Relaxed structures from a DFT study of an O vacancy near the interface of amorphous SiO2 on amorphous InGaZnO4

They can include metastable forms and reference structures, such as a clean host or a free molecule. Learned potentials proposed many of the starting structures, and made any amorphous part.

A periodic cell (Ga20In20O149Si35Zn20, charge +2), relaxed in r2SCAN:
244
Lattice="11 0 0 0 11 0 0 0 26.3236" pbc="T T T"
O 6.867 4.506 0.036
Si 9.29 10.011 0.117
O 4.667 10.236 0.13
O 7.593 9.932 0.184
O 6.71 1.849 0.419
Zn 8.884 2.064 0.42
O 9.778 0.461 0.506
Zn 0.43 5.716 0.549
O 1.511 7.412 0.519
O 4.626 3.694 0.582
Ga 6.228 0.11 0.702
O 2.102 2.439 0.724
O 1.993 10.34 0.834
In 5.368 5.76 0.917
O 9.525 5.97 0.982
O 6.584 7.452 1.157
O 9.95 8.957 1.193
Zn 3.005 3.806 1.942
In 8.567 7.48 1.894
Ga 0.858 8.662 1.861
O 9.123 3.189 1.99
In 1.805 0.944 2.185
O 1.092 4.672 2.158
O 6.001 10.79 2.489
O 4.311 5.359 2.694
Zn 4.6 9.334 2.654
Ga 10.706 3.555 2.815
O 2.711 8.377 2.801
Zn 7.835 2.393 3.072
O 10.95 7.427 3.095
O 6.011 2.811 3.218
O 0.644 10.13 3.24
O 3.435 10.881 3.307
O 0.409 1.948 3.381
O 3.101 2.471 3.429
Zn 3.696 6.939 3.732
O 8.121 8.511 3.668
Ga 5.59 4.501 3.806
Zn 0.806 5.837 3.829
Zn 7.407 10.274 3.755
O 7.035 5.642 3.893
In 4.919 1.206 3.981
O 8.504 0.89 4.118
Ga 2.237 9.718 4.084
O 5.135 8.213 4.277
O 10.366 4.515 4.389
In 10.538 0.582 4.725
In 9.946 8.223 4.729
Zn 6.864 7.398 4.901
O 2.365 6.17 4.958
Ga 2.405 2.171 5.137
In 8.504 4.834 5.224
O 6.202 10.918 5.237
O 4.727 4.552 5.423
O 1.532 0.573 5.524
O 7.212 3.287 5.711
O 2.72 9.07 5.692
O 8.703 6.822 5.829
O 4.059 1.665 5.905
Zn 5.056 9.379 5.943
O 9.978 9.925 5.896
In 7.648 1.25 6.121
O 1.697 3.591 6.082
O 0.21 7.338 6.216
Ga 3.082 4.883 6.255
Ga 2.049 7.497 6.422
O 9.78 1.799 6.531
Ga 5.644 3.679 6.828
Zn 10.896 3.379 6.884
O 6.365 8.164 6.912
In 2.199 10.555 7.279
O 9.331 4.671 7.368
O 3.233 6.411 7.382
Ga 9.903 6.565 7.409
O 6.126 1.949 7.602
Zn 10.777 9.084 7.566
O 4.322 10.202 7.603
Ga 4.515 1.055 7.695
O 3.899 3.867 7.727
O 6.426 5.145 7.751
O 7.941 0.017 7.981
Zn 9.852 0.574 8.028
Zn 5.281 6.752 7.979
Ga 7.599 9.015 8.02
O 1.711 8.583 8.076
O 9.215 8.149 8.239
O 0.446 10.754 8.437
O 2.8 1.305 8.47
Ga 7.866 4.447 8.643
Ga 2.528 3.129 8.676
O 0.315 6.21 8.679
O 0.708 3.425 8.768
Ga 6.906 1.165 9.347
In 2.251 7.015 9.389
O 4.428 7.62 9.491
O 5.128 0.679 9.705
O 7.117 3.078 9.71
Ga 10.788 4.771 9.688
O 6.926 9.089 9.732
In 4.836 9.585 9.855
O 8.946 5.138 9.958
Zn 0.986 9.77 10.146
O 3.429 3.169 10.373
Zn 5.319 3.834 10.53
O 6.156 5.679 10.709
O 3.215 5.793 10.734
O 2.912 10.134 10.781
O 10.307 10.463 10.78
O 7.801 0.661 10.87
In 3.153 1.165 10.905
O 1.358 8.092 11.092
In 8.437 9.592 11.108
O 9.842 2.633 11.349
O 0.513 5.055 11.349
Ga 4.72 6.702 11.315
Ga 7.907 5.865 11.369
Zn 2.352 4.314 11.572
O 8.846 7.388 11.749
Ga 10.611 1.001 11.783
In 7.857 2.562 11.845
O 1.318 1.699 11.879
O 4.834 8.498 12.026
O 5.741 2.571 12.098
In 0.24 6.955 12.422
Zn 10.534 3.94 12.639
O 7.75 4.561 12.662
In 2.754 8.972 12.763
O 3.624 1.246 12.972
O 7.651 9.529 13.045
O 4.581 5.698 13.105
O 9.96 0.142 13.348
Si 5.148 1.631 13.367
O 2.233 6.928 13.437
O 5.936 0.219 13.495
O 2.41 4.224 13.499
Ga 5.801 9.215 13.546
O 10.463 8.488 13.645
O 10.23 5.605 13.67
Zn 8.574 7.913 13.698
O 1.415 10.274 13.706
Si 3.134 5.647 13.935
Zn 7.896 0.23 13.973
In 1.912 2.074 13.961
O 8.24 2.124 14.033
In 6.083 4.358 13.968
O 10.865 2.738 14.109
Si 10.877 9.993 14.092
O 6.618 7.716 14.425
O 4.12 9.255 14.488
O 5.231 2.626 14.607
Si 9.497 2.604 14.982
Si 9.792 5.517 15.229
O 9.111 4.085 15.526
O 3.458 5.681 15.512
O 8.691 6.724 15.465
O 6.434 5.326 15.668
Si 7.026 6.784 15.702
O 10.391 10.106 15.65
O 2.142 2.039 15.935
O 0.091 5.723 16.136
Si 4.084 9.717 16.072
O 9.761 1.608 16.218
O 5.43 10.606 16.217
O 7.92 10.832 16.397
O 2.77 10.544 16.47
Si 9.537 0.06 16.634
O 4.428 3.747 17.036
Si 3.623 5.129 17.034
Si 2.481 1.025 17.116
O 6.678 7.492 17.099
O 4.239 8.486 17.09
Si 6.527 0.201 17.229
O 6.321 1.797 17.378
O 2.124 4.949 17.643
Si 0.614 5.525 17.648
Si 4.976 2.542 17.94
Si 5.263 7.535 17.906
O 3.799 1.431 17.989
O 4.486 6.129 17.978
O 1.264 0.944 18.175
O 9.928 10.77 18.157
O 0.595 7.005 18.303
O 10.597 4.552 18.455
O 6.469 10.524 18.699
Si 10.929 0.718 19.032
O 10.071 2.073 19.256
O 5.367 3.105 19.412
O 5.712 8.098 19.362
O 2.614 8.126 19.628
Si 10.334 3.585 19.727
Si 1.173 7.39 19.749
Si 5.865 9.63 19.912
O 0.285 0.037 20.441
O 3.119 3.991 20.412
O 4.344 9.996 20.356
O 0.172 8.4 20.519
O 0.648 3.52 20.65
O 1.368 6.034 20.598
Si 4.699 3.854 20.664
O 9.098 4.127 20.651
O 5.237 5.373 20.873
Si 3.333 8.853 20.894
Si 1.777 4.558 21.081
Si 0.603 9.739 21.337
O 6.734 9.792 21.259
O 2.173 9.607 21.733
O 4.04 7.681 21.785
O 4.952 3.015 22.024
Si 4.989 6.408 22.09
Si 8.812 3.96 22.234
O 7.534 3.021 22.502
O 6.456 6.955 22.453
O 1.921 4.642 22.686
O 10.796 9.841 22.715
Si 6.728 10.361 22.796
O 6.053 0.829 22.878
O 10.166 3.415 22.934
O 8.884 8.027 22.857
Si 6.104 2.426 22.982
O 8.529 5.39 23.014
Si 7.844 6.861 23.224
O 8.3 10.589 23.159
O 4.353 5.546 23.346
Si 9.419 9.462 23.42
Si 2.912 4.993 23.893
O 6.03 9.376 23.857
O 5.787 2.878 24.518
Si 10.55 3.402 24.505
O 2.323 6.258 24.743
O 0.698 2.303 24.798
O 2.954 3.625 24.793
O 7.566 6.888 24.841
O 9.694 9.382 25.009
O 2.776 9.017 25.093
O 2.924 0.841 25.156
O 9.083 3.12 25.203
O 10.866 4.873 25.156
Si 2.202 2.307 25.422
In 8.682 5.21 25.61
In 6.154 8.396 25.612
Si 2.712 7.499 25.706
Si 3.073 10.398 25.924
Si 5.936 3.174 26.094
O 4.272 7.225 26.18

A periodic cell (Ga20In20O149Si35Zn20, charge +2), relaxed in r2SCAN:
244
Lattice="11 0 0 0 11 0 0 0 26.3236" pbc="T T T"
Si 9.33 10.062 0.122
O 4.719 10.252 0.148
O 7.635 9.945 0.192
O 6.751 1.875 0.402
O 9.784 0.516 0.535
Zn 8.878 2.126 0.53
O 1.544 7.44 0.509
O 4.668 3.702 0.595
Zn 0.443 5.757 0.595
Ga 6.288 0.14 0.701
O 2.147 2.486 0.763
O 2.051 10.389 0.825
In 5.399 5.774 0.891
O 9.533 5.987 0.999
O 6.609 7.469 1.164
O 10.004 8.998 1.182
In 8.607 7.544 1.869
Ga 0.912 8.706 1.86
Zn 3.022 3.844 1.977
O 9.121 3.196 2.139
In 1.858 0.97 2.208
O 1.071 4.705 2.235
O 6.066 10.818 2.485
Zn 4.617 9.374 2.596
O 4.314 5.38 2.666
O 2.724 8.428 2.788
Ga 10.723 3.575 2.895
O 10.993 7.451 3.082
O 6.077 2.826 3.222
O 0.728 10.222 3.17
Zn 7.908 2.381 3.31
O 3.499 10.909 3.325
O 0.497 2.008 3.452
O 3.185 2.521 3.484
Zn 3.699 6.984 3.701
O 8.176 8.514 3.675
Ga 5.56 4.496 3.769
Zn 7.421 10.255 3.783
O 7.015 5.612 3.928
Zn 0.82 5.889 3.894
In 5.016 1.205 3.966
Ga 2.264 9.766 4.108
O 8.592 0.807 4.224
O 5.157 8.238 4.193
O 10.35 4.454 4.564
In 10.658 0.572 4.73
In 9.982 8.136 4.767
O 2.448 6.127 4.923
Zn 6.848 7.404 4.854
Ga 2.564 2.174 5.199
O 6.189 10.895 5.236
O 4.767 4.518 5.429
In 8.377 4.875 5.354
O 1.734 0.549 5.48
O 2.708 8.967 5.67
O 7.275 3.117 5.767
O 10.554 9.793 5.787
O 8.641 6.884 5.854
Zn 5.024 9.341 5.896
O 4.299 1.863 5.952
O 0.228 6.933 6.072
Ga 3.163 4.928 6.226
In 7.783 1.077 6.257
O 1.859 3.541 6.291
Zn 10.835 3.62 6.356
O 9.987 1.825 6.52
Ga 1.949 7.46 6.466
Ga 5.64 3.48 6.758
O 6.22 8.008 6.85
In 2.081 10.375 7.26
O 9.308 4.714 7.378
O 3.202 6.365 7.394
Ga 9.993 6.604 7.456
O 8.188 10.483 7.507
O 6.404 5.088 7.626
O 4.276 10.129 7.574
Ga 4.494 0.953 7.66
O 6.214 1.736 7.725
Zn 10.023 9.742 7.651
O 4.057 3.86 7.919
Ga 7.478 8.813 7.937
Zn 5.2 6.702 7.953
O 1.619 8.489 8.088
O 2.711 1.256 8.2
Zn 10.823 1.538 8.249
O 9.177 8.06 8.289
Ga 2.462 3.044 8.5
O 0.397 10.796 8.49
Ga 7.799 4.508 8.641
O 0.383 6.052 8.678
O 0.584 3.23 8.776
In 2.236 6.944 9.403
O 4.335 7.616 9.48
Ga 6.544 1.462 9.598
O 6.821 9.114 9.643
O 4.884 0.685 9.748
Ga 10.745 4.665 9.682
O 6.812 3.314 9.767
In 4.732 9.573 9.83
Zn 4.914 4.244 9.862
O 8.928 5.039 9.983
Zn 0.909 9.658 10.099
O 3.192 3.065 10.267
O 3.416 5.596 10.582
O 6.207 5.908 10.566
O 7.77 0.765 10.702
O 2.804 10.112 10.785
In 8.349 9.667 10.949
O 10.288 10.398 10.871
In 3.074 1.14 10.996
O 1.338 7.995 11.069
O 0.526 5.004 11.315
Ga 7.886 5.889 11.342
Ga 4.744 6.738 11.323
O 9.793 2.586 11.382
Zn 2.357 4.274 11.54
O 8.907 7.361 11.71
Ga 10.558 0.949 11.863
In 7.794 2.651 11.871
O 1.25 1.669 11.968
O 4.768 8.526 12.017
O 5.733 2.381 12.101
In 0.125 6.935 12.38
Zn 10.607 3.878 12.64
O 7.635 4.621 12.652
In 2.692 8.951 12.775
O 7.581 9.55 12.875
O 3.594 1.159 13.036
O 4.539 5.75 13.077
O 9.904 0.104 13.427
Si 5.131 1.574 13.404
O 2.171 6.901 13.395
O 2.411 4.205 13.465
Ga 5.752 9.229 13.537
Zn 8.522 7.97 13.61
O 5.91 0.166 13.653
O 10.221 5.54 13.654
O 10.42 8.447 13.694
O 1.365 10.236 13.733
Zn 7.882 0.207 13.945
In 5.982 4.351 13.936
Si 3.091 5.649 13.91
In 1.905 2.06 14.013
O 8.217 2.122 14.019
O 10.849 2.71 14.144
Si 10.838 9.946 14.148
O 6.641 7.78 14.396
O 4.07 9.217 14.502
O 5.157 2.627 14.604
Si 9.461 2.591 14.991
Si 9.76 5.5 15.212
O 8.663 6.707 15.427
O 9.076 4.073 15.532
O 3.424 5.661 15.486
O 6.366 5.366 15.603
Si 7.01 6.8 15.66
O 10.382 10.075 15.711
O 2.123 2.054 15.98
O 0.05 5.713 16.138
Si 4.04 9.693 16.082
O 9.714 1.59 16.227
O 5.388 10.566 16.258
O 7.892 10.802 16.394
O 2.739 10.544 16.479
Si 9.502 0.045 16.657
O 4.405 3.731 17.02
Si 3.605 5.117 17.013
Si 2.46 1.019 17.144
O 6.647 7.503 17.057
O 4.182 8.457 17.098
Si 6.505 0.18 17.229
O 6.293 1.778 17.36
O 2.107 4.948 17.625
Si 0.595 5.522 17.643
Si 4.959 2.534 17.932
Si 5.244 7.522 17.887
O 3.778 1.427 18.016
O 4.483 6.106 17.956
O 1.235 0.931 18.191
O 9.88 10.784 18.19
O 0.593 7.002 18.302
O 10.596 4.554 18.478
O 6.482 10.524 18.709
Si 10.901 0.722 19.052
O 10.059 2.084 19.288
O 5.712 8.087 19.338
O 5.372 3.117 19.392
O 2.623 8.105 19.63
Si 1.174 7.383 19.747
Si 10.346 3.593 19.756
Si 5.872 9.614 19.903
O 4.352 9.987 20.341
O 3.138 4.013 20.408
O 0.274 0.04 20.456
O 0.18 8.403 20.514
O 1.358 6.03 20.605
O 0.669 3.512 20.667
Si 4.719 3.868 20.65
O 9.13 4.147 20.701
O 5.266 5.383 20.864
Si 3.345 8.845 20.886
Si 1.793 4.561 21.087
Si 0.617 9.739 21.335
O 6.738 9.767 21.255
O 2.188 9.606 21.721
O 4.067 7.684 21.783
O 4.984 3.026 22.006
Si 5.021 6.414 22.085
Si 8.845 3.969 22.282
O 7.562 3.034 22.54
O 6.491 6.956 22.451
O 1.953 4.647 22.69
O 10.828 9.84 22.722
O 6.076 0.834 22.848
Si 6.747 10.364 22.78
O 8.915 8.038 22.875
Si 6.122 2.431 22.977
O 10.191 3.423 22.994
O 8.559 5.4 23.069
O 8.322 10.598 23.13
Si 7.869 6.88 23.241
O 4.388 5.553 23.342
Si 9.445 9.484 23.421
Si 2.939 5.028 23.892
O 6.056 9.394 23.859
O 5.78 2.866 24.512
Si 10.593 3.416 24.563
O 2.353 6.317 24.705
O 0.75 2.322 24.84
O 2.98 3.683 24.828
O 7.588 6.925 24.856
O 9.727 9.445 25.009
O 2.825 9.06 25.09
O 3.002 0.9 25.182
O 10.918 4.896 25.193
O 9.14 3.141 25.286
Si 2.255 2.352 25.456
In 8.718 5.242 25.603
In 6.178 8.425 25.62
Si 2.741 7.537 25.692
Si 3.129 10.439 25.924
Si 5.963 3.187 26.079
O 4.298 7.248 26.175
O 6.889 4.53 26.311

A periodic cell (Ga20In20O149Si35Zn20, charge +2), relaxed in HSE06:
244
Lattice="11 0 0 0 11 0 0 0 26.3236" pbc="T T T"
O 6.849 4.563 0.02
Si 9.284 10.08 0.076
O 4.661 10.324 0.135
O 7.59 9.977 0.182
O 9.749 0.538 0.427
O 6.701 1.907 0.422
Zn 8.853 2.143 0.453
Zn 0.416 5.816 0.549
O 1.521 7.493 0.52
O 4.625 3.753 0.58
Ga 6.23 0.166 0.699
O 2.093 2.515 0.748
In 5.352 5.812 0.892
O 2.015 10.432 0.857
O 9.515 6.056 0.999
O 6.614 7.469 1.105
O 9.967 9.051 1.163
In 8.581 7.599 1.861
Ga 0.868 8.768 1.857
O 9.103 3.253 2.035
Zn 2.993 3.869 1.963
In 1.839 1.025 2.222
O 1.043 4.767 2.198
O 6.014 10.852 2.488
O 4.288 5.435 2.671
Zn 4.581 9.431 2.655
Ga 10.682 3.642 2.828
O 2.691 8.465 2.798
O 10.946 7.553 3.115
Zn 7.837 2.513 3.194
O 5.995 2.88 3.24
O 0.673 10.266 3.213
O 0.423 2.059 3.396
O 3.114 2.514 3.438
O 3.451 10.942 3.39
O 8.12 8.577 3.634
Zn 3.652 7.017 3.738
Ga 5.528 4.561 3.792
Zn 0.797 5.963 3.84
Zn 7.449 10.366 3.753
O 6.974 5.69 3.912
In 4.97 1.25 4.008
Ga 2.217 9.774 4.1
O 8.531 0.984 4.161
O 5.093 8.293 4.258
O 10.273 4.57 4.458
In 10.579 0.67 4.703
Zn 6.824 7.485 4.834
In 9.915 8.257 4.775
O 2.369 6.214 4.958
Ga 2.466 2.205 5.165
O 6.237 10.963 5.241
In 8.353 4.98 5.327
O 4.731 4.589 5.435
O 1.557 0.636 5.558
O 7.261 3.262 5.738
O 2.533 9.068 5.712
O 9.882 10.035 5.758
O 4.136 1.784 5.92
O 8.609 6.959 5.852
Zn 5.068 9.425 5.924
O 1.725 3.641 6.064
O 0.166 7.2 6.138
In 7.761 1.22 6.196
Zn 10.782 3.718 6.212
Ga 3.083 4.95 6.241
O 9.918 1.949 6.525
Ga 1.918 7.537 6.52
Ga 5.624 3.605 6.795
O 6.242 8.108 6.916
O 9.349 4.807 7.346
In 2.114 10.491 7.301
O 3.151 6.444 7.401
Ga 9.942 6.744 7.469
O 4.244 10.19 7.524
O 6.14 1.897 7.599
Ga 4.521 1 7.686
O 3.907 3.938 7.729
O 6.434 5.08 7.725
Zn 9.901 10.022 7.693
O 7.89 10.868 7.91
Zn 5.232 6.671 7.966
Ga 7.432 8.934 8.039
Zn 10.954 1.753 8.169
O 9.161 8.282 8.228
O 1.674 8.627 8.228
O 2.796 1.316 8.432
O 0.381 10.959 8.412
Ga 7.886 4.405 8.607
Ga 2.624 3.138 8.705
O 0.335 6.229 8.706
O 0.763 3.361 8.858
Ga 6.947 1.055 9.297
In 2.282 7 9.425
O 4.446 7.559 9.51
O 5.145 0.59 9.65
O 7.189 2.991 9.669
Ga 10.802 4.784 9.663
O 6.879 9.01 9.777
O 8.963 5.062 9.944
In 4.816 9.519 9.912
Zn 0.972 9.588 10.012
O 3.481 3.098 10.395
Zn 5.398 3.735 10.542
O 6.173 5.598 10.714
O 3.232 5.728 10.723
O 7.827 0.553 10.825
O 2.923 10.08 10.777
O 10.363 10.282 10.808
In 3.164 1.097 10.916
In 8.454 9.492 11.084
O 1.405 8.01 11.161
O 9.888 2.47 11.326
O 0.526 4.98 11.338
Ga 4.738 6.621 11.318
Ga 7.925 5.776 11.363
Zn 2.382 4.265 11.58
O 8.832 7.304 11.742
Ga 10.657 0.839 11.786
In 7.905 2.443 11.798
O 1.344 1.583 11.896
O 4.826 8.412 12.048
O 5.801 2.449 12.063
In 0.305 6.858 12.476
Zn 10.552 3.825 12.593
O 7.775 4.442 12.621
In 2.76 8.898 12.774
O 3.661 1.209 12.966
O 7.657 9.449 13.015
O 4.622 5.606 13.106
Si 5.195 1.558 13.349
O 9.992 0.027 13.358
O 5.958 0.14 13.498
O 2.452 4.151 13.502
O 2.282 6.841 13.457
Ga 5.817 9.141 13.549
O 10.257 5.499 13.659
Zn 8.587 7.84 13.682
O 10.482 8.378 13.673
O 1.433 10.156 13.752
Si 3.183 5.565 13.945
Zn 7.922 0.142 13.96
In 1.949 2.018 13.962
O 8.294 2.032 13.995
In 6.15 4.287 13.963
O 10.904 2.662 14.092
Si 10.894 9.882 14.12
O 6.653 7.675 14.463
O 4.146 9.208 14.496
O 5.299 2.565 14.573
Si 9.535 2.515 14.954
Si 9.816 5.423 15.216
O 8.718 6.629 15.448
O 9.138 3.991 15.506
O 3.495 5.615 15.518
O 6.461 5.266 15.652
Si 7.066 6.715 15.712
O 10.376 10.006 15.667
O 2.188 1.942 15.922
O 0.105 5.645 16.131
Si 4.122 9.663 16.077
O 9.803 1.525 16.189
O 5.443 10.585 16.226
O 7.929 10.803 16.412
O 2.803 10.462 16.51
Si 9.549 10.994 16.638
Si 3.645 5.09 17.046
Si 2.509 0.952 17.122
O 4.427 3.696 17.052
O 6.741 7.392 17.128
O 4.319 8.425 17.074
Si 6.539 0.175 17.238
O 6.325 1.766 17.41
O 2.143 4.944 17.65
Si 0.625 5.493 17.646
Si 5.319 7.475 17.912
O 3.808 1.382 18.007
Si 4.974 2.499 17.964
O 4.52 6.082 17.983
O 1.28 0.886 18.164
O 9.94 10.735 18.163
O 0.578 6.981 18.282
O 10.622 4.524 18.467
O 6.487 10.488 18.698
Si 10.946 0.687 19.023
O 10.109 2.05 19.241
O 5.34 3.078 19.434
O 5.748 8.065 19.361
O 2.592 8.104 19.599
Si 10.351 3.556 19.732
Si 1.151 7.376 19.726
Si 5.868 9.602 19.902
O 4.337 9.958 20.308
O 0.295 0.024 20.439
O 3.113 4.008 20.452
O 0.161 8.393 20.498
O 9.097 4.075 20.638
O 1.338 6.025 20.579
O 0.648 3.51 20.68
Si 4.691 3.846 20.681
O 5.256 5.354 20.884
Si 3.323 8.828 20.855
Si 1.761 4.569 21.099
Si 0.608 9.722 21.323
O 6.708 9.802 21.257
O 4.03 7.662 21.744
O 2.176 9.583 21.706
O 4.948 3.011 22.038
Si 4.987 6.407 22.077
Si 8.806 3.969 22.223
O 7.53 3.039 22.519
O 6.438 6.979 22.453
O 1.895 4.701 22.7
O 10.812 9.825 22.706
O 8.874 8.051 22.823
Si 6.737 10.384 22.782
O 6.064 0.846 22.892
O 8.525 5.422 22.933
Si 6.104 2.442 22.995
O 10.151 3.451 22.956
O 8.316 10.612 23.102
Si 7.846 6.875 23.183
O 4.337 5.571 23.338
Si 9.417 9.478 23.388
Si 2.892 5.059 23.898
O 6.059 9.408 23.86
O 5.777 2.901 24.524
Si 10.534 3.479 24.524
O 2.329 6.343 24.735
O 0.682 2.387 24.834
O 2.927 3.706 24.818
O 7.589 6.904 24.802
O 9.66 9.411 24.981
O 2.774 9.102 25.108
O 2.908 0.925 25.172
O 9.079 3.211 25.24
O 10.845 4.957 25.159
Si 2.186 2.385 25.445
In 8.673 5.277 25.643
In 6.193 8.421 25.59
Si 2.717 7.58 25.703
Si 3.077 10.483 25.934
Si 5.929 3.224 26.092
O 4.277 7.294 26.171

A periodic cell (Ga20In20O149Si35Zn20, charge +2), relaxed in HSE06:
244
Lattice="11 0 0 0 11 0 0 0 26.3236" pbc="T T T"
Si 9.32 10.058 0.086
O 4.704 10.274 0.107
O 7.628 9.954 0.201
O 9.794 0.513 0.442
O 6.726 1.878 0.397
Zn 8.871 2.109 0.453
O 1.561 7.453 0.516
O 4.66 3.726 0.57
Zn 0.443 5.778 0.568
Ga 6.255 0.14 0.684
O 2.138 2.474 0.731
O 2.057 10.396 0.807
In 5.396 5.77 0.911
O 9.537 6.002 0.994
O 6.659 7.421 1.113
O 10.007 9.012 1.147
In 8.63 7.571 1.843
Ga 0.901 8.724 1.857
Zn 2.988 3.854 1.957
O 9.114 3.177 2.058
In 1.8 0.977 2.168
O 1.049 4.715 2.205
O 5.991 10.844 2.465
Zn 4.527 9.426 2.619
O 4.304 5.402 2.679
O 2.659 8.466 2.826
Ga 10.681 3.6 2.856
O 10.948 7.479 3.068
O 0.674 10.258 3.122
Zn 7.858 2.443 3.227
O 6.025 2.862 3.25
O 3.424 10.952 3.336
O 0.456 2.028 3.422
O 3.125 2.549 3.456
O 8.142 8.583 3.6
Zn 3.631 7.002 3.706
Ga 5.516 4.521 3.825
Zn 7.369 10.322 3.761
In 4.948 1.248 3.945
Zn 0.752 5.896 3.876
O 6.976 5.609 3.979
Ga 2.171 9.833 4.131
O 8.509 0.884 4.198
O 5.1 8.268 4.18
O 10.279 4.493 4.486
In 10.559 0.626 4.69
In 9.921 8.175 4.725
Zn 6.815 7.451 4.766
O 2.378 6.133 4.939
Ga 2.461 2.166 5.139
O 6.133 10.97 5.224
O 1.631 0.545 5.44
In 8.354 4.951 5.435
O 4.701 4.542 5.48
O 2.64 9.013 5.68
O 10.506 9.836 5.71
O 7.208 3.211 5.819
O 8.552 6.998 5.795
O 4.172 1.839 5.888
Zn 4.984 9.417 5.862
O 0.174 7.058 6.082
Ga 3.061 4.912 6.239
In 7.695 1.18 6.253
O 1.74 3.516 6.261
Zn 10.725 3.659 6.341
O 9.874 1.837 6.474
Ga 1.895 7.507 6.468
Ga 5.623 3.582 6.822
O 6.138 8.088 6.835
In 1.965 10.412 7.247
O 9.456 4.858 7.272
O 3.096 6.383 7.404
Ga 9.962 6.656 7.446
O 8.13 10.525 7.407
Zn 9.947 9.753 7.548
Ga 4.399 1.017 7.588
O 4.221 10.182 7.564
O 6.228 5.205 7.713
O 6.05 1.904 7.783
O 3.799 3.841 7.849
Zn 5.027 6.829 7.816
Ga 7.416 8.877 7.888
O 2.61 1.229 8.135
O 1.62 8.536 8.132
Zn 10.511 1.5 8.273
O 9.098 8.105 8.257
Ga 2.179 2.973 8.361
O 0.267 10.798 8.493
O 0.349 3.193 8.733
O 0.315 6.123 8.759
Ga 7.085 4.942 9.268
In 2.169 6.971 9.435
O 4.315 7.611 9.507
Ga 10.57 4.679 9.591
O 6.736 9.3 9.571
Ga 6.267 1.696 9.737
Zn 4.36 4.146 9.732
In 4.625 9.615 9.71
O 4.73 0.726 9.758
O 6.156 3.526 9.989
O 8.752 4.865 10.042
Zn 0.816 9.638 10.102
O 2.808 3.006 10.202
O 7.883 1.129 10.273
O 3.39 5.604 10.615
O 6.486 6.201 10.607
O 2.754 10.088 10.779
In 8.212 10.101 10.754
In 2.993 1.109 11.018
O 10.232 10.446 10.951
O 1.323 7.989 11.126
O 0.376 4.971 11.279
Ga 4.805 6.745 11.262
Zn 2.184 4.292 11.509
O 9.834 2.486 11.59
Ga 8.074 5.859 11.557
O 9.115 7.264 11.797
O 5.948 1.868 12.005
In 7.871 2.572 12.002
Ga 10.606 0.875 12.07
O 1.28 1.591 12.134
O 4.761 8.492 12.05
In 0.153 6.888 12.453
Zn 10.657 3.833 12.733
O 7.564 4.525 12.681
O 7.543 9.693 12.672
In 2.713 8.906 12.775
O 3.665 1.107 13.021
O 4.588 5.737 13.034
Si 5.215 1.433 13.389
O 2.451 4.178 13.421
O 2.205 6.852 13.403
Zn 8.595 8.208 13.431
Ga 5.772 9.205 13.531
O 9.937 0.002 13.599
O 10.223 5.478 13.717
O 10.47 8.384 13.831
O 1.416 10.145 13.804
O 5.927 0.078 13.934
Si 3.145 5.611 13.874
In 5.988 4.436 14.035
Zn 7.908 0.15 14.128
In 2.008 2.065 14.074
O 8.294 2.064 14.115
O 10.925 2.672 14.256
Si 10.915 9.865 14.293
O 5.239 2.644 14.423
O 6.885 7.91 14.396
O 4.117 9.143 14.543
Si 9.533 2.553 15.087
Si 9.815 5.464 15.29
O 3.528 5.561 15.438
O 9.127 4.033 15.614
O 6.412 5.522 15.6
O 8.778 6.679 15.595
Si 7.162 6.904 15.687
O 10.491 10.021 15.858
O 2.22 2.012 16.022
O 0.164 5.64 16.138
Si 4.076 9.616 16.12
O 9.768 1.54 16.314
O 5.43 10.447 16.395
O 7.952 10.759 16.434
O 2.799 10.503 16.508
Si 9.564 10.998 16.747
O 4.493 3.671 16.984
Si 3.712 5.075 16.99
O 6.698 7.617 17.046
O 4.16 8.357 17.11
Si 2.516 0.966 17.184
Si 6.56 0.117 17.292
O 6.323 1.715 17.377
O 2.223 4.955 17.621
Si 0.698 5.497 17.646
O 4.63 6.041 17.914
Si 5.301 7.502 17.878
Si 5.003 2.491 17.952
O 3.814 1.401 18.066
O 1.272 0.861 18.201
O 0.657 6.982 18.287
O 9.898 10.753 18.287
O 10.706 4.524 18.48
O 6.582 10.507 18.782
Si 10.954 0.696 19.099
O 10.136 2.07 19.297
O 5.747 8.066 19.334
O 5.398 3.111 19.393
O 2.66 8.095 19.628
Si 1.214 7.378 19.738
Si 10.408 3.58 19.756
Si 5.919 9.579 19.931
O 4.395 9.957 20.344
O 3.169 4.013 20.429
O 0.34 0.043 20.508
O 0.225 8.406 20.495
O 1.387 6.025 20.591
O 0.709 3.508 20.693
Si 4.747 3.849 20.661
O 9.161 4.124 20.657
O 5.307 5.355 20.881
Si 3.383 8.822 20.887
Si 1.824 4.568 21.099
O 6.76 9.723 21.288
Si 0.666 9.716 21.354
O 2.234 9.577 21.732
O 4.089 7.652 21.774
O 5.006 2.988 22
Si 5.044 6.391 22.091
Si 8.858 3.964 22.236
O 7.579 3.027 22.501
O 6.497 6.957 22.46
O 1.966 4.683 22.696
O 10.874 9.789 22.738
O 8.928 8.028 22.828
Si 6.793 10.356 22.793
O 6.122 0.823 22.861
Si 6.154 2.419 22.971
O 10.199 3.427 22.958
O 8.571 5.399 22.984
O 8.375 10.595 23.091
Si 7.897 6.863 23.206
O 4.402 5.54 23.345
Si 9.466 9.456 23.397
Si 2.956 5.025 23.902
O 6.122 9.399 23.888
O 5.813 2.873 24.498
Si 10.582 3.443 24.529
O 2.387 6.3 24.74
O 0.732 2.348 24.819
O 2.983 3.662 24.803
O 7.635 6.9 24.82
O 9.689 9.395 24.988
O 2.964 0.889 25.14
O 2.825 9.052 25.08
O 9.126 3.17 25.239
O 10.895 4.917 25.164
Si 2.236 2.344 25.426
In 8.711 5.242 25.626
In 6.223 8.394 25.613
Si 2.76 7.541 25.706
Si 3.12 10.441 25.898
Si 5.958 3.198 26.069
O 4.316 7.262 26.194
O 6.882 4.534 26.315
